Relaxed crystal structures

Sc12Ni6Si (Im-3), relaxed in r2SCAN:
{"group": "Im-3", "cell": {"a": 8.935}, "sites": [["Sc", "24g", 0, 0.1868, 0.2965], ["Ni", "12e", 0.1329, 0, 0.5], ["Si", "2a", 0, 0, 0]]}

Y4Ni2InSi4 (C2/m), relaxed in r2SCAN:
{"group": "C2/m", "cell": {"a": 15.271, "b": 4.175, "c": 6.94, "beta": 108.76}, "sites": [["Y", "4i", 0.3451, 0, 0.0617], ["Y", "4i", 0.4097, 0, 0.6128], ["Ni", "4i", 0.214, 0, 0.6473], ["In", "2a", 0, 0, 0], ["Si", "4i", 0.0638, 0, 0.6548], ["Si", "4i", 0.2104, 0, 0.2881]]}

Sr2NiSi (Pmmn), relaxed in r2SCAN:
{"group": "Pmmn", "origin": 1, "cell": {"a": 4.992, "b": 4.373, "c": 9.854}, "sites": [["Sr", "2a", 0, 0, 0.9162], ["Sr", "2b", 0, 0.5, 0.6099], ["Ni", "2a", 0, 0, 0.2207], ["Si", "2b", 0, 0.5, 0.2721]]}

SrNiSi (P-6m2), relaxed in r2SCAN:
{"group": "P-6m2", "cell": {"a": 3.963, "c": 4.742}, "sites": [["Sr", "1a", 0, 0, 0], ["Ni", "1d", "1/3", "2/3", 0.5], ["Si", "1f", "2/3", "1/3", 0.5]]}

CoNiSi4 (R-3m), relaxed in PBEsol:
{"group": "R-3m", "cell": {"a": 3.773, "c": 18.462}, "sites": [["Co", "3a", 0, 0, 0], ["Ni", "3b", 0, 0, 0.5], ["Si", "6c", 0, 0, 0.1232], ["Si", "6c", 0, 0, 0.3729]]}

CrNi12Si3 (P4/mmm), relaxed in r2SCAN:
{"group": "P4/mmm", "cell": {"a": 3.478, "c": 13.9}, "sites": [["Cr", "1a", 0, 0, 0], ["Ni", "1c", 0.5, 0.5, 0], ["Ni", "1d", 0.5, 0.5, 0.5], ["Ni", "2h", 0.5, 0.5, 0.2523], ["Ni", "4i", 0, 0.5, 0.128], ["Ni", "4i", 0, 0.5, 0.3758], ["Si", "1b", 0, 0, 0.5], ["Si", "2g", 0, 0, 0.2522]]}

K2Ni5Si4 (C2/m), relaxed in r2SCAN:
{"group": "C2/m", "cell": {"a": 12.074, "b": 3.883, "c": 9.608, "beta": 117.47}, "sites": [["K", "4i", 0.3263, 0, 0.3717], ["Ni", "2a", 0, 0, 0], ["Ni", "4i", 0.1703, 0, 0.9352], ["Ni", "4i", 0.4793, 0, 0.8193], ["Si", "4i", 0.0216, 0, 0.2793], ["Si", "4i", 0.3571, 0, 0.9404]]}
